Relaxed surfaces of La2Sn3Pb5 (Cmmm)

Miller indices refer to the conventional cell with roughly a = 4.8 Å, b = 24.5 Å, c = 4.8 Å. A slab's termination, or an adsorbate's site, needn't be the most stable one. Unless it was free, the lattice is the bulk crystal's, which may come from another functional.

A (010) slab (2 La, 5 Pb and 3 Sn atoms), relaxed in RPBE:
10
Lattice="4.848 0 0 0 4.8647 0 0 0 26.1211" pbc="T T F"
Pb 2.424 0 7.769
Pb 0 2.432 7.782
Sn 2.424 2.432 10.144
La 0 0 10.694
Sn 2.424 0 13.061
Pb 0 2.432 13.061
La 0 0 15.427
Sn 2.424 2.432 15.977
Pb 0 2.432 18.339
Pb 2.424 0 18.352

A (010) slab with O added as an adsorbate (4 La, 1 O, 10 Pb and 6 Sn atoms), relaxed in RPBE with the first 12 atoms held:
21
Lattice="4.848 4.8647 0 -4.848 4.8647 0 0 0 26.1211" pbc="T T F"
Pb 0 2.432 6.532
Pb -2.424 4.865 6.519
Pb 2.424 4.865 6.519
Pb 0 7.297 6.532
Sn -2.424 2.432 8.894
Sn 2.424 2.432 8.894
La 0 0 9.444
La 0 4.865 9.444
Pb 0 2.432 11.811
Sn -2.424 4.865 11.811
Sn 2.424 4.865 11.811
Pb 0 7.297 11.811
La 0 4.865 14.198
La 0 0 14.303
Sn -2.424 2.432 14.78
Sn 2.424 2.432 14.78
O 0 0 16.586
Pb 0 2.467 17.13
Pb 0 7.262 17.13
Pb -2.386 4.865 17.156
Pb 2.386 4.865 17.156

A (010) slab (4 La, 10 Pb and 6 Sn atoms), relaxed in RPBE with the first 12 atoms held:
20
Lattice="4.848 4.8647 0 -4.848 4.8647 0 0 0 26.1211" pbc="T T F"
Pb 0 2.432 6.532
Pb -2.424 4.865 6.519
Pb 2.424 4.865 6.519
Pb 0 7.297 6.532
Sn -2.424 2.432 8.894
Sn 2.424 2.432 8.894
La 0 0 9.444
La 0 4.865 9.444
Pb 0 2.432 11.811
Sn -2.424 4.865 11.811
Sn 2.424 4.865 11.811
Pb 0 7.297 11.811
La -4.845 4.864 14.182
La 0.002 4.866 14.178
Sn -2.419 2.431 14.699
Sn 2.426 2.434 14.699
Pb 0.004 2.404 17.09
Pb -2.391 4.864 17.09
Pb 2.395 4.872 17.091
Pb 0.006 7.328 17.092
